Relaxed structures: P63/mmc GaSe(0001) on Pnma TlAgTe(001)

7 cells of GaSe(0001) on 2 of TlAgTe(001), with [1-540] along [010]; the film is strained by +1.3% and −1.9% in the plane and +0.4% along its normal. The learned potential PET-MAD placed the film on the substrate, for up to three pairs of terminations. DFT then relaxed up to 6 Å on each side of the interface, with the rest of the substrate held and the rest of the film rigid, and the same atoms of each slab alone.

The interface (24 Ag, 42 Ga, 42 Se, 24 Te and 24 Tl atoms), relaxed in r2SCAN+rVV10:
156
Lattice="-9.7517 0 0 -4.8758 -8.7247 0 0 0 60.48" pbc="T T F"
Tl -10.966 -4.087 6.883
Tl -6.09 -4.087 6.883
Te -8.53 -2.106 7.632
Te -3.654 -2.106 7.632
Ag -13.4 -8.202 8.554
Ag -8.524 -8.202 8.554
Ag -6.092 -1.274 9.113
Ag -1.216 -1.274 9.113
Te -10.963 -6.949 9.178
Te -6.088 -6.949 9.178
Tl -8.528 -4.534 9.985
Tl -3.652 -4.534 9.985
Tl -8.533 -0.233 11.38
Tl -3.657 -0.233 11.38
Te -10.97 -2.724 11.621
Te -6.095 -2.724 11.621
Ag -10.97 -5.879 11.796
Ag -6.094 -5.879 11.796
Ag -8.533 -2.937 13.124
Ag -3.657 -2.937 13.124
Te -8.533 -5.976 13.301
Te -3.657 -5.976 13.301
Tl -10.971 -8.616 13.851
Tl -6.095 -8.616 13.851
Tl -10.971 -4.254 15.034
Tl -6.095 -4.254 15.034
Te -8.533 -1.614 15.584
Te -3.657 -1.614 15.584
Ag -13.409 -7.299 15.761
Ag -8.533 -7.299 15.761
Ag -6.095 -1.425 17.039
Ag -1.219 -1.425 17.039
Te -10.971 -7.111 17.216
Te -6.095 -7.111 17.216
Tl -8.533 -4.471 17.766
Tl -3.657 -4.471 17.766
Tl -8.533 -0.109 18.949
Tl -3.657 -0.109 18.949
Te -10.971 -2.749 19.5
Te -6.095 -2.749 19.5
Ag -10.971 -5.788 19.676
Ag -6.095 -5.788 19.676
Ag -8.533 -2.937 20.954
Ag -3.657 -2.937 20.954
Te -8.533 -5.976 21.131
Te -3.657 -5.976 21.131
Tl -10.971 -8.616 21.682
Tl -6.095 -8.616 21.682
Tl -10.971 -4.254 22.864
Tl -6.095 -4.254 22.864
Te -8.533 -1.614 23.415
Te -3.657 -1.614 23.415
Ag -13.409 -7.299 23.591
Ag -8.533 -7.299 23.591
Ag -6.09 -1.69 24.92
Ag -1.217 -1.7 24.912
Te -10.975 -7.059 25.088
Te -6.103 -7.059 25.086
Tl -8.539 -4.601 25.402
Tl -3.663 -4.606 25.407
Tl -8.541 -0.137 26.699
Tl -3.654 -0.14 26.714
Ag -10.97 -5.679 27.648
Ag -6.125 -5.679 27.644
Te -10.979 -2.598 27.563
Te -6.118 -2.566 27.581
Ag -8.536 -3.831 28.218
Ag -3.679 -3.793 28.207
Te -8.544 -6.438 29.111
Te -3.687 -6.409 29.077
Tl -11.021 -8.501 29.686
Tl -6.078 -8.54 29.67
Se -10.605 -6.124 32.65
Se -7.808 -3.626 32.642
Se -13.387 -8.619 32.677
Se -7.107 -7.365 32.714
Se -4.331 -4.864 32.657
Se -1.542 -2.378 32.662
Se -5.013 -1.144 32.701
Ga -9.237 -7.78 33.842
Ga -12.708 -6.533 33.825
Ga -6.425 -5.272 33.838
Ga -9.911 -4.057 33.816
Ga -3.636 -2.83 33.848
Ga -7.143 -1.577 33.837
Ga -0.864 -0.327 33.857
Ga -9.224 -7.792 36.273
Ga -12.707 -6.547 36.262
Ga -6.437 -5.296 36.27
Ga -9.917 -4.055 36.26
Ga -3.647 -2.808 36.275
Ga -7.133 -1.563 36.27
Ga -0.862 -0.32 36.28
Se -13.383 -8.614 37.431
Se -7.114 -7.367 37.431
Se -10.597 -6.121 37.431
Se -4.328 -4.875 37.431
Se -7.811 -3.628 37.431
Se -1.542 -2.382 37.431
Se -5.024 -1.135 37.431
Se -9.228 -7.802 40.71
Se -12.71 -6.556 40.71
Se -6.442 -5.309 40.71
Se -9.924 -4.063 40.71
Se -3.655 -2.816 40.71
Se -7.138 -1.57 40.71
Se -0.869 -0.324 40.71
Ga -13.389 -8.622 41.875
Ga -7.12 -7.376 41.875
Ga -10.603 -6.129 41.875
Ga -4.334 -4.883 41.875
Ga -7.816 -3.636 41.875
Ga -1.548 -2.39 41.875
Ga -5.03 -1.144 41.875
Ga -13.39 -8.618 44.311
Ga -7.121 -7.372 44.311
Ga -10.604 -6.126 44.311
Ga -4.335 -4.879 44.311
Ga -7.817 -3.633 44.311
Ga -1.549 -2.386 44.311
Ga -5.031 -1.14 44.311
Se -9.228 -7.798 45.477
Se -12.711 -6.552 45.477
Se -6.442 -5.306 45.477
Se -9.925 -4.059 45.477
Se -3.656 -2.813 45.477
Se -7.138 -1.566 45.477
Se -0.869 -0.32 45.477
Se -13.382 -8.615 48.757
Se -7.113 -7.369 48.757
Se -10.596 -6.122 48.757
Se -4.327 -4.876 48.757
Se -7.81 -3.63 48.757
Se -1.541 -2.383 48.757
Se -5.024 -1.137 48.757
Ga -9.221 -7.795 49.921
Ga -12.704 -6.548 49.921
Ga -6.435 -5.302 49.921
Ga -9.918 -4.056 49.921
Ga -3.648 -2.809 49.921
Ga -7.131 -1.563 49.921
Ga -0.862 -0.316 49.921
Ga -9.224 -7.796 52.359
Ga -12.707 -6.549 52.359
Ga -6.438 -5.303 52.359
Ga -9.921 -4.056 52.359
Ga -3.652 -2.81 52.359
Ga -7.135 -1.564 52.359
Ga -0.866 -0.317 52.359
Se -13.386 -8.617 53.526
Se -7.117 -7.371 53.526
Se -10.599 -6.125 53.526
Se -4.33 -4.878 53.526
Se -7.813 -3.632 53.526
Se -1.544 -2.385 53.526
Se -5.027 -1.139 53.526

The strained slab of P63/mmc GaSe(0001) alone (42 Ga and 42 Se atoms), relaxed in r2SCAN+rVV10:
84
Lattice="-9.7517 0 0 -4.8758 -8.7247 0 0 0 34.56" pbc="T T F"
Se -13.39 -8.607 6.848
Se -7.122 -7.36 6.849
Se -10.604 -6.115 6.849
Se -4.335 -4.868 6.849
Se -7.82 -3.622 6.85
Se -1.549 -2.375 6.849
Se -5.032 -1.129 6.849
Ga -9.23 -7.788 8.014
Ga -12.713 -6.542 8.014
Ga -6.443 -5.295 8.015
Ga -9.925 -4.048 8.014
Ga -3.656 -2.802 8.014
Ga -7.14 -1.556 8.014
Ga -0.871 -0.309 8.014
Ga -9.222 -7.788 10.453
Ga -12.706 -6.542 10.453
Ga -6.436 -5.296 10.453
Ga -9.919 -4.049 10.453
Ga -3.65 -2.802 10.453
Ga -7.133 -1.556 10.453
Ga -0.864 -0.309 10.453
Se -13.384 -8.607 11.617
Se -7.115 -7.361 11.617
Se -10.598 -6.115 11.617
Se -4.329 -4.868 11.617
Se -7.812 -3.622 11.617
Se -1.543 -2.375 11.617
Se -5.026 -1.129 11.617
Se -9.229 -7.796 14.896
Se -12.712 -6.549 14.896
Se -6.443 -5.303 14.896
Se -9.926 -4.056 14.896
Se -3.657 -2.81 14.896
Se -7.14 -1.564 14.896
Se -0.871 -0.317 14.896
Ga -13.39 -8.616 16.061
Ga -7.121 -7.369 16.061
Ga -10.604 -6.123 16.061
Ga -4.335 -4.877 16.061
Ga -7.818 -3.63 16.061
Ga -1.549 -2.384 16.061
Ga -5.032 -1.137 16.061
Ga -13.391 -8.612 18.497
Ga -7.122 -7.366 18.497
Ga -10.605 -6.119 18.497
Ga -4.336 -4.873 18.497
Ga -7.819 -3.627 18.497
Ga -1.55 -2.38 18.497
Ga -5.033 -1.134 18.497
Se -9.229 -7.792 19.663
Se -12.712 -6.546 19.663
Se -6.443 -5.299 19.663
Se -9.926 -4.053 19.663
Se -3.657 -2.806 19.663
Se -7.14 -1.56 19.663
Se -0.871 -0.314 19.663
Se -13.384 -8.609 22.943
Se -7.115 -7.362 22.943
Se -10.598 -6.116 22.943
Se -4.329 -4.87 22.943
Se -7.811 -3.623 22.943
Se -1.543 -2.377 22.943
Se -5.025 -1.13 22.943
Ga -9.222 -7.788 24.107
Ga -12.705 -6.542 24.107
Ga -6.436 -5.296 24.107
Ga -9.919 -4.049 24.107
Ga -3.65 -2.803 24.107
Ga -7.133 -1.556 24.107
Ga -0.864 -0.31 24.107
Ga -9.226 -7.789 26.545
Ga -12.709 -6.543 26.545
Ga -6.44 -5.296 26.545
Ga -9.922 -4.05 26.545
Ga -3.653 -2.804 26.545
Ga -7.136 -1.557 26.545
Ga -0.867 -0.311 26.545
Se -13.387 -8.611 27.712
Se -7.118 -7.365 27.712
Se -10.601 -6.118 27.712
Se -4.332 -4.872 27.712
Se -7.815 -3.625 27.712
Se -1.546 -2.379 27.712
Se -5.029 -1.133 27.712

The interface (24 Ag, 42 Ga, 42 Se, 24 Te and 24 Tl atoms), relaxed in r2SCAN+rVV10:
156
Lattice="-9.7517 0 0 -4.8758 -8.7247 0 0 0 60.48" pbc="T T F"
Te -8.527 -6.085 7.278
Te -3.651 -6.085 7.278
Tl -10.961 -8.374 7.645
Tl -6.085 -8.374 7.645
Ag -8.53 -3.561 8.07
Ag -3.654 -3.561 8.07
Tl -10.966 -4.614 9.402
Tl -6.09 -4.614 9.402
Te -8.533 -1.441 9.639
Te -3.658 -1.441 9.639
Ag -13.406 -7.132 9.873
Ag -8.531 -7.132 9.873
Ag -6.094 -1.536 11.077
Ag -1.218 -1.536 11.077
Te -10.969 -7.217 11.403
Te -6.093 -7.217 11.403
Tl -8.528 -4.423 11.969
Tl -3.652 -4.423 11.969
Tl -8.533 -0.109 13.074
Tl -3.657 -0.109 13.074
Te -10.971 -2.749 13.624
Te -6.095 -2.749 13.624
Ag -10.971 -5.788 13.801
Ag -6.095 -5.788 13.801
Ag -8.533 -2.937 15.079
Ag -3.657 -2.937 15.079
Te -8.533 -5.976 15.256
Te -3.657 -5.976 15.256
Tl -10.971 -8.616 15.806
Tl -6.095 -8.616 15.806
Tl -10.971 -4.254 16.989
Tl -6.095 -4.254 16.989
Te -8.533 -1.614 17.54
Te -3.657 -1.614 17.54
Ag -13.409 -7.299 17.716
Ag -8.533 -7.299 17.716
Ag -6.095 -1.425 18.994
Ag -1.219 -1.425 18.994
Te -10.971 -7.111 19.171
Te -6.095 -7.111 19.171
Tl -8.533 -4.471 19.722
Tl -3.657 -4.471 19.722
Tl -8.533 -0.109 20.904
Tl -3.657 -0.109 20.904
Te -10.971 -2.749 21.455
Te -6.095 -2.749 21.455
Ag -10.971 -5.788 21.631
Ag -6.095 -5.788 21.631
Ag -8.533 -2.937 22.91
Ag -3.657 -2.937 22.91
Te -8.533 -5.976 23.086
Te -3.657 -5.976 23.086
Tl -10.971 -8.616 23.637
Tl -6.095 -8.616 23.637
Tl -10.979 -4.306 24.731
Tl -6.095 -4.279 24.835
Te -8.492 -1.507 25.283
Te -3.663 -1.517 25.289
Ag -13.37 -7.087 25.673
Ag -8.551 -7.094 25.662
Ag -1.208 -1.654 26.674
Ag -6.078 -1.493 26.789
Te -6.089 -7.359 27.058
Te -10.951 -7.217 27.189
Tl -8.667 -4.172 27.336
Tl -3.537 -4.136 27.392
Ag -6.122 -5.191 28.559
Tl -8.493 -0.318 28.907
Tl -3.608 -0.344 28.987
Ag -11.013 -5.429 29.205
Te -10.889 -2.724 29.212
Te -6.075 -2.653 29.28
Se -14.15 -7.933 32.326
Se -7.872 -6.675 32.301
Se -11.351 -5.451 32.283
Se -5.061 -4.21 32.341
Se -8.562 -2.945 32.298
Se -5.781 -0.435 32.321
Se -2.331 -1.671 32.367
Ga -6.512 -8.335 33.502
Ga -9.974 -7.108 33.486
Ga -3.703 -5.873 33.497
Ga -7.187 -4.608 33.478
Ga -10.665 -3.365 33.461
Ga -4.43 -2.125 33.506
Ga -7.892 -0.887 33.479
Ga -6.494 -8.348 35.928
Ga -9.975 -7.104 35.92
Ga -3.7 -5.869 35.925
Ga -7.191 -4.618 35.914
Ga -10.675 -3.376 35.907
Ga -4.413 -2.124 35.928
Ga -7.887 -0.878 35.916
Se -14.137 -7.929 37.081
Se -7.868 -6.683 37.081
Se -11.351 -5.437 37.081
Se -5.082 -4.19 37.081
Se -8.565 -2.944 37.081
Se -2.296 -1.698 37.081
Se -5.779 -0.451 37.081
Se -6.499 -8.364 40.36
Se -9.982 -7.118 40.36
Se -3.713 -5.871 40.36
Se -7.196 -4.625 40.36
Se -10.679 -3.379 40.36
Se -4.41 -2.132 40.36
Se -7.892 -0.886 40.36
Ga -14.143 -7.938 41.525
Ga -7.874 -6.691 41.525
Ga -11.357 -5.445 41.525
Ga -5.088 -4.199 41.525
Ga -8.571 -2.952 41.525
Ga -2.302 -1.706 41.525
Ga -5.785 -0.46 41.525
Ga -14.144 -7.934 43.961
Ga -7.875 -6.688 43.961
Ga -11.358 -5.442 43.961
Ga -5.089 -4.195 43.961
Ga -8.572 -2.949 43.961
Ga -2.303 -1.702 43.961
Ga -5.785 -0.456 43.961
Se -6.5 -8.361 45.127
Se -9.982 -7.114 45.127
Se -3.713 -5.868 45.127
Se -7.196 -4.621 45.127
Se -10.679 -3.375 45.127
Se -4.41 -2.129 45.127
Se -7.893 -0.882 45.127
Se -14.137 -7.931 48.407
Se -7.868 -6.685 48.407
Se -11.351 -5.438 48.407
Se -5.082 -4.192 48.407
Se -8.564 -2.945 48.407
Se -2.295 -1.699 48.407
Se -5.778 -0.453 48.407
Ga -6.492 -8.357 49.571
Ga -9.975 -7.111 49.571
Ga -3.706 -5.864 49.571
Ga -7.189 -4.618 49.571
Ga -10.672 -3.371 49.571
Ga -4.403 -2.125 49.571
Ga -7.886 -0.879 49.571
Ga -6.496 -8.358 52.01
Ga -9.979 -7.112 52.01
Ga -3.71 -5.865 52.01
Ga -7.192 -4.619 52.01
Ga -10.675 -3.372 52.01
Ga -4.406 -2.126 52.01
Ga -7.889 -0.879 52.01
Se -14.14 -7.933 53.176
Se -7.871 -6.687 53.176
Se -11.354 -5.44 53.176
Se -5.085 -4.194 53.176
Se -8.568 -2.948 53.176
Se -2.299 -1.701 53.176
Se -5.781 -0.455 53.176

The interface (24 Ag, 42 Ga, 42 Se, 24 Te and 24 Tl atoms), relaxed in r2SCAN+rVV10:
156
Lattice="-9.7517 0 0 -4.8758 -8.7247 0 0 0 61.44" pbc="T T F"
Tl -6.088 -0.215 6.736
Tl -1.213 -0.215 6.736
Te -8.539 -1.992 8.006
Te -3.663 -1.992 8.006
Ag -13.396 -8.197 9.159
Ag -8.52 -8.197 9.159
Te -10.958 -6.947 9.738
Te -6.082 -6.947 9.738
Ag -6.098 -1.329 9.687
Ag -1.222 -1.329 9.687
Tl -8.527 -4.476 10.274
Tl -3.651 -4.476 10.274
Tl -8.534 -0.228 11.956
Tl -3.658 -0.228 11.956
Te -10.971 -2.775 12.115
Te -6.095 -2.775 12.115
Ag -10.971 -5.843 12.34
Ag -6.095 -5.843 12.34
Ag -8.533 -2.937 13.629
Ag -3.657 -2.937 13.629
Te -8.533 -5.976 13.806
Te -3.657 -5.976 13.806
Tl -10.971 -8.616 14.356
Tl -6.095 -8.616 14.356
Tl -10.971 -4.254 15.539
Tl -6.095 -4.254 15.539
Te -8.533 -1.614 16.09
Te -3.657 -1.614 16.09
Ag -13.409 -7.299 16.266
Ag -8.533 -7.299 16.266
Ag -6.095 -1.425 17.544
Ag -1.219 -1.425 17.544
Te -10.971 -7.111 17.721
Te -6.095 -7.111 17.721
Tl -8.533 -4.471 18.272
Tl -3.657 -4.471 18.272
Tl -8.533 -0.109 19.454
Tl -3.657 -0.109 19.454
Te -10.971 -2.749 20.005
Te -6.095 -2.749 20.005
Ag -10.971 -5.788 20.181
Ag -6.095 -5.788 20.181
Ag -8.533 -2.937 21.46
Ag -3.657 -2.937 21.46
Te -8.533 -5.976 21.636
Te -3.657 -5.976 21.636
Tl -10.971 -8.616 22.187
Tl -6.095 -8.616 22.187
Tl -10.971 -4.254 23.369
Tl -6.095 -4.254 23.369
Te -8.533 -1.614 23.92
Te -3.657 -1.614 23.92
Ag -13.409 -7.299 24.097
Ag -8.533 -7.299 24.097
Ag -6.094 -1.517 25.399
Ag -1.216 -1.493 25.364
Te -10.976 -7.127 25.594
Te -6.096 -7.117 25.598
Tl -8.559 -4.602 25.788
Tl -3.674 -4.594 25.807
Tl -8.515 -0.087 27.48
Tl -3.64 -0.107 27.456
Te -10.928 -2.577 27.944
Te -6.058 -2.579 28
Ag -10.993 -5.829 28.096
Ag -6.081 -5.795 28.088
Ag -8.48 -3.852 28.558
Ag -3.607 -3.83 28.586
Te -8.57 -6.367 29.705
Te -3.656 -6.336 29.741
Tl -10.902 -4.27 30.84
Tl -6.125 -4.473 30.909
Se -9.139 -7.885 33.812
Se -5.659 -6.643 33.826
Se -8.449 -4.145 33.836
Se -1.476 -1.656 33.829
Se -7.742 -0.41 33.812
Se -11.934 -5.409 33.883
Se -4.945 -2.887 33.862
Ga -4.968 -8.71 34.988
Ga -11.236 -7.489 35.002
Ga -7.769 -6.221 34.988
Ga -4.3 -4.972 35.011
Ga -10.554 -3.714 35.01
Ga -7.073 -2.463 34.996
Ga -3.573 -1.202 35.006
Ga -4.974 -8.703 37.426
Ga -11.243 -7.462 37.432
Ga -7.763 -6.211 37.426
Ga -4.283 -4.965 37.44
Ga -10.548 -3.716 37.438
Ga -7.066 -2.472 37.43
Ga -3.58 -1.222 37.435
Se -9.137 -7.885 38.595
Se -5.654 -6.638 38.595
Se -11.923 -5.392 38.595
Se -8.441 -4.146 38.595
Se -4.958 -2.899 38.595
Se -1.475 -1.653 38.595
Se -7.744 -0.406 38.595
Se -4.982 -8.696 41.873
Se -11.251 -7.45 41.873
Se -7.768 -6.204 41.873
Se -4.286 -4.957 41.873
Se -10.554 -3.711 41.873
Se -7.072 -2.464 41.873
Se -3.589 -1.218 41.873
Ga -9.143 -7.876 43.038
Ga -5.66 -6.63 43.038
Ga -11.929 -5.383 43.038
Ga -8.447 -4.137 43.038
Ga -4.964 -2.891 43.038
Ga -1.481 -1.644 43.038
Ga -7.75 -0.398 43.038
Ga -9.144 -7.88 45.475
Ga -5.661 -6.633 45.475
Ga -11.93 -5.387 45.475
Ga -8.447 -4.141 45.475
Ga -4.965 -2.894 45.475
Ga -1.482 -1.648 45.475
Ga -7.751 -0.401 45.475
Se -4.982 -8.7 46.64
Se -11.251 -7.454 46.64
Se -7.768 -6.207 46.64
Se -4.286 -4.961 46.64
Se -10.555 -3.714 46.64
Se -7.072 -2.468 46.64
Se -3.589 -1.222 46.64
Se -9.137 -7.883 49.92
Se -5.654 -6.637 49.92
Se -11.923 -5.39 49.92
Se -8.44 -4.144 49.92
Se -4.957 -2.898 49.92
Se -1.475 -1.651 49.92
Se -7.744 -0.405 49.92
Ga -4.975 -8.704 51.084
Ga -11.244 -7.457 51.084
Ga -7.761 -6.211 51.084
Ga -4.279 -4.964 51.084
Ga -10.548 -3.718 51.084
Ga -7.065 -2.472 51.084
Ga -3.582 -1.225 51.084
Ga -4.979 -8.703 53.523
Ga -11.248 -7.456 53.523
Ga -7.765 -6.21 53.523
Ga -4.282 -4.963 53.523
Ga -10.551 -3.717 53.523
Ga -7.068 -2.471 53.523
Ga -3.585 -1.224 53.523
Se -9.14 -7.881 54.689
Se -5.657 -6.635 54.689
Se -11.926 -5.388 54.689
Se -8.443 -4.142 54.689
Se -4.96 -2.896 54.689
Se -1.478 -1.649 54.689
Se -7.747 -0.403 54.689
